Relaxed structures: Sn2As2Se5

In Sn2As2Se5, one Se atom in 20 (next to 3 As) was replaced by S, Br or Bi. All runs used one cell of 36 atoms, in which the atoms and the lattice relaxed.

Sn2As2Se5 (P-3m1), relaxed in r2SCAN+rVV10 (our DFT code):
{"group": "P-3m1", "cell": {"a": 3.956, "c": 16.315}, "sites": [["As", "2c", 0, 0, 0.3311], ["Se", "1a", 0, 0, 0], ["Se", "2d", "1/3", "2/3", 0.2238], ["Se", "2d", "1/3", "2/3", 0.5875], ["Sn", "2d", "1/3", "2/3", 0.8854]]}

Sn2As2Se5 (P-3m1), relaxed in rVV10 (our DFT code):
{"group": "P-3m1", "cell": {"a": 4.059, "c": 16.348}, "sites": [["As", "2c", 0, 0, 0.3369], ["Se", "1a", 0, 0, 0], ["Se", "2d", "1/3", "2/3", 0.2279], ["Se", "2d", "1/3", "2/3", 0.5802], ["Sn", "2d", "1/3", "2/3", 0.8838]]}

Sn2As2Se5 (P-3m1), relaxed in LDA (CP2K):
{"group": "P-3m1", "cell": {"a": 3.925, "c": 15.762}, "sites": [["As", "2c", 0, 0, 0.3361], ["Se", "1a", 0, 0, 0], ["Se", "2d", "1/3", "2/3", 0.2281], ["Se", "2d", "1/3", "2/3", 0.5786], ["Sn", "2d", "1/3", "2/3", 0.8837]]}

S substituting for Se (next to 3 As) in Sn2As2Se5 (P-3m1), 1 in 20, relaxed in r2SCAN+rVV10 (our DFT code) (doubtful: the cells may differ in a second way, such as a distortion that only some of them made, so their differences needn't come from the stated change):
{"group": "P3m1", "cell": {"a": 7.908, "c": 16.32}, "sites": [["As", "1b", "1/3", "2/3", 0.3416], ["As", "1b", "1/3", "2/3", 0.6802], ["As", "3d", 0.3241, 0.1621, 0.3299], ["As", "3d", 0.326, 0.163, 0.663], ["S", "1a", 0, 0, 0.4018], ["Se", "1a", 0, 0, 0.7752], ["Se", "1b", "1/3", "2/3", 0.0017], ["Se", "1c", "2/3", "1/3", 0.2267], ["Se", "1c", "2/3", "1/3", 0.5839], ["Se", "3d", 0.0038, 0.5019, 0.415], ["Se", "3d", 0.0057, 0.5029, 0.7756], ["Se", "3d", 0.1635, 0.327, 0.5858], ["Se", "3d", 0.1654, 0.3307, 0.2252], ["Se", "3d", 0.3363, 0.1681, 0.0004], ["Sn", "1a", 0, 0, 0.1226], ["Sn", "1c", "2/3", "1/3", 0.8952], ["Sn", "3d", 0.1671, 0.3341, 0.8822], ["Sn", "3d", 0.5006, 0.0012, 0.1131]]}

S substituting for Se (next to 3 As) in Sn2As2Se5 (P-3m1), 1 in 20, relaxed in rVV10 (our DFT code):
{"group": "P3m1", "cell": {"a": 8.105, "c": 16.341}, "sites": [["As", "1b", "1/3", "2/3", 0.3442], ["As", "1b", "1/3", "2/3", 0.6672], ["As", "3d", 0.3244, 0.1622, 0.336], ["As", "3d", 0.3303, 0.1651, 0.6604], ["S", "1a", 0, 0, 0.4095], ["Se", "1a", 0, 0, 0.7725], ["Se", "1b", "1/3", "2/3", 0.0021], ["Se", "1c", "2/3", "1/3", 0.2313], ["Se", "1c", "2/3", "1/3", 0.5783], ["Se", "3d", 0.0027, 0.5014, 0.7719], ["Se", "3d", 0.003, 0.5015, 0.4216], ["Se", "3d", 0.165, 0.33, 0.5794], ["Se", "3d", 0.1656, 0.3311, 0.2285], ["Se", "3d", 0.3352, 0.1676, 0.0002], ["Sn", "1a", 0, 0, 0.1203], ["Sn", "1c", "2/3", "1/3", 0.8878], ["Sn", "3d", 0.1671, 0.3341, 0.8822], ["Sn", "3d", 0.5008, 0.0016, 0.1152]]}

S substituting for Se (next to 3 As) in Sn2As2Se5 (P-3m1), 1 in 20, relaxed in LDA (CP2K):
{"group": "P3m1", "cell": {"a": 7.833, "c": 15.733}, "sites": [["As", "1b", "1/3", "2/3", 0.3396], ["As", "1b", "1/3", "2/3", 0.6626], ["As", "3d", 0.3264, 0.1632, 0.337], ["As", "3d", 0.3325, 0.1662, 0.6629], ["S", "1a", 0, 0, 0.4126], ["Se", "1a", 0, 0, 0.7716], ["Se", "1b", "1/3", "2/3", 0.0011], ["Se", "1c", "2/3", "1/3", 0.2312], ["Se", "1c", "2/3", "1/3", 0.5771], ["Se", "3d", 0.0008, 0.5004, 0.7713], ["Se", "3d", 0.0013, 0.5007, 0.4232], ["Se", "3d", 0.1657, 0.3313, 0.5772], ["Se", "3d", 0.1663, 0.3326, 0.2289], ["Se", "3d", 0.3342, 0.1671, 0.0003], ["Sn", "1a", 0, 0, 0.1171], ["Sn", "1c", "2/3", "1/3", 0.8832], ["Sn", "3d", 0.1668, 0.3337, 0.8835], ["Sn", "3d", 0.5006, 0.0013, 0.1169]]}

Br substituting for Se (next to 3 As) in Sn2As2Se5 (P-3m1), 1 in 20, relaxed in r2SCAN+rVV10 (our DFT code) (doubtful):
{"group": "P3m1", "cell": {"a": 7.947, "c": 16.957}, "sites": [["As", "1b", "1/3", "2/3", 0.2899], ["As", "1b", "1/3", "2/3", 0.6637], ["As", "3d", 0.3402, 0.1701, 0.6701], ["As", "3d", 0.37, 0.185, 0.3449], ["Br", "1a", 0, 0, 0.4353], ["Se", "1a", 0, 0, 0.7886], ["Se", "1b", "1/3", "2/3", 0.0218], ["Se", "1c", "2/3", "1/3", 0.2528], ["Se", "1c", "2/3", "1/3", 0.5946], ["Se", "3d", 0.1701, 0.3402, 0.593], ["Se", "3d", 0.1735, 0.3469, 0.218], ["Se", "3d", 0.3294, 0.1647, 0.9919], ["Se", "3d", 0.5026, 0.0053, 0.7732], ["Se", "3d", 0.5054, 0.0109, 0.4172], ["Sn", "1a", 0, 0, 0.0829], ["Sn", "1c", "2/3", "1/3", 0.8687], ["Sn", "3d", 0.1692, 0.3385, 0.881], ["Sn", "3d", 0.5018, 0.0037, 0.1111]]}

Br substituting for Se (next to 3 As) in Sn2As2Se5 (P-3m1), 1 in 20, relaxed in rVV10 (our DFT code):
{"group": "P3m1", "cell": {"a": 8.217, "c": 16.352}, "sites": [["As", "1b", "1/3", "2/3", 0.3127], ["As", "1b", "1/3", "2/3", 0.66], ["As", "3d", 0.3369, 0.1684, 0.6629], ["As", "3d", 0.3641, 0.1821, 0.3394], ["Br", "1a", 0, 0, 0.428], ["Se", "1a", 0, 0, 0.7752], ["Se", "1b", "1/3", "2/3", 0.0059], ["Se", "1c", "2/3", "1/3", 0.2409], ["Se", "1c", "2/3", "1/3", 0.5838], ["Se", "3d", 0.1695, 0.3391, 0.5837], ["Se", "3d", 0.1724, 0.3448, 0.2279], ["Se", "3d", 0.3294, 0.1647, 0.0017], ["Se", "3d", 0.5014, 0.0027, 0.7755], ["Se", "3d", 0.5064, 0.0129, 0.4193], ["Sn", "1a", 0, 0, 0.1038], ["Sn", "1c", "2/3", "1/3", 0.8785], ["Sn", "3d", 0.0059, 0.5029, 0.1125], ["Sn", "3d", 0.1653, 0.3306, 0.8809]]}

Br substituting for Se (next to 3 As) in Sn2As2Se5 (P-3m1), 1 in 20, relaxed in LDA (CP2K):
{"group": "P3m1", "cell": {"a": 7.881, "c": 15.844}, "sites": [["As", "1b", "1/3", "2/3", 0.3318], ["As", "1b", "1/3", "2/3", 0.6694], ["As", "3d", 0.3337, 0.1668, 0.6633], ["As", "3d", 0.3534, 0.1767, 0.3314], ["Br", "1a", 0, 0, 0.4269], ["Se", "1a", 0, 0, 0.772], ["Se", "1b", "1/3", "2/3", 0.004], ["Se", "1c", "2/3", "1/3", 0.2361], ["Se", "1c", "2/3", "1/3", 0.5795], ["Se", "3d", 0.1673, 0.3346, 0.2278], ["Se", "3d", 0.1684, 0.3368, 0.5828], ["Se", "3d", 0.3325, 0.1662, 0.0013], ["Se", "3d", 0.5001, 0.0002, 0.7748], ["Se", "3d", 0.5007, 0.0014, 0.4187], ["Sn", "1a", 0, 0, 0.1179], ["Sn", "1c", "2/3", "1/3", 0.8864], ["Sn", "3d", 0.0044, 0.5022, 0.1111], ["Sn", "3d", 0.1649, 0.3298, 0.8807]]}

Bi substituting for Se (next to 3 As) in Sn2As2Se5 (P-3m1), 1 in 20, relaxed in r2SCAN+rVV10 (our DFT code) (doubtful: the cells may differ in a second way, such as a distortion that only some of them made, so their differences needn't come from the stated change):
{"group": "P3m1", "cell": {"a": 7.961, "c": 16.485}, "sites": [["As", "1b", "1/3", "2/3", 0.3028], ["As", "1b", "1/3", "2/3", 0.6558], ["As", "3d", 0.3394, 0.1697, 0.6739], ["As", "3d", 0.3498, 0.1749, 0.3492], ["Bi", "1a", 0, 0, 0.444], ["Se", "1a", 0, 0, 0.7723], ["Se", "1b", "1/3", "2/3", 0.9872], ["Se", "1c", "2/3", "1/3", 0.2093], ["Se", "1c", "2/3", "1/3", 0.5921], ["Se", "3d", 0.1697, 0.3393, 0.5858], ["Se", "3d", 0.1719, 0.3437, 0.2223], ["Se", "3d", 0.3294, 0.1647, 0.9956], ["Se", "3d", 0.5023, 0.0046, 0.7727], ["Se", "3d", 0.5055, 0.0109, 0.4182], ["Sn", "1a", 0, 0, 0.0938], ["Sn", "1c", "2/3", "1/3", 0.8724], ["Sn", "3d", 0.0005, 0.5002, 0.1184], ["Sn", "3d", 0.1669, 0.3338, 0.8873]]}

Bi substituting for Se (next to 3 As) in Sn2As2Se5 (P-3m1), 1 in 20, relaxed in rVV10 (our DFT code):
{"group": "P3m1", "cell": {"a": 8.158, "c": 16.566}, "sites": [["As", "1b", "1/3", "2/3", 0.3109], ["As", "1b", "1/3", "2/3", 0.6537], ["As", "3d", 0.3392, 0.1696, 0.6698], ["As", "3d", 0.3495, 0.1748, 0.3493], ["Bi", "1a", 0, 0, 0.4437], ["Se", "1a", 0, 0, 0.7696], ["Se", "1b", "1/3", "2/3", 0.9888], ["Se", "1c", "2/3", "1/3", 0.2124], ["Se", "1c", "2/3", "1/3", 0.5861], ["Se", "3d", 0.1692, 0.3385, 0.5814], ["Se", "3d", 0.1713, 0.3425, 0.2257], ["Se", "3d", 0.3298, 0.1649, 0.9965], ["Se", "3d", 0.5024, 0.0047, 0.7703], ["Se", "3d", 0.5049, 0.0098, 0.421], ["Sn", "1a", 0, 0, 0.0979], ["Sn", "1c", "2/3", "1/3", 0.8734], ["Sn", "3d", 0.0005, 0.5003, 0.12], ["Sn", "3d", 0.1668, 0.3336, 0.8871]]}

Bi substituting for Se (next to 3 As) in Sn2As2Se5 (P-3m1), 1 in 20, relaxed in LDA (CP2K):
{"group": "P3m1", "cell": {"a": 7.863, "c": 15.882}, "sites": [["As", "1b", "1/3", "2/3", 0.3254], ["As", "1b", "1/3", "2/3", 0.6623], ["As", "3d", 0.3369, 0.1684, 0.6688], ["As", "3d", 0.3411, 0.1705, 0.341], ["Bi", "1a", 0, 0, 0.4414], ["Se", "1a", 0, 0, 0.7705], ["Se", "1b", "1/3", "2/3", 0.9926], ["Se", "1c", "2/3", "1/3", 0.2147], ["Se", "1c", "2/3", "1/3", 0.5812], ["Se", "3d", 0.1678, 0.3355, 0.2249], ["Se", "3d", 0.1689, 0.3377, 0.58], ["Se", "3d", 0.3321, 0.1661, 0.9968], ["Se", "3d", 0.501, 0.0019, 0.7707], ["Se", "3d", 0.5023, 0.0046, 0.4198], ["Sn", "1a", 0, 0, 0.1104], ["Sn", "1c", "2/3", "1/3", 0.8808], ["Sn", "3d", 0.0005, 0.5002, 0.1184], ["Sn", "3d", 0.1667, 0.3334, 0.8866]]}
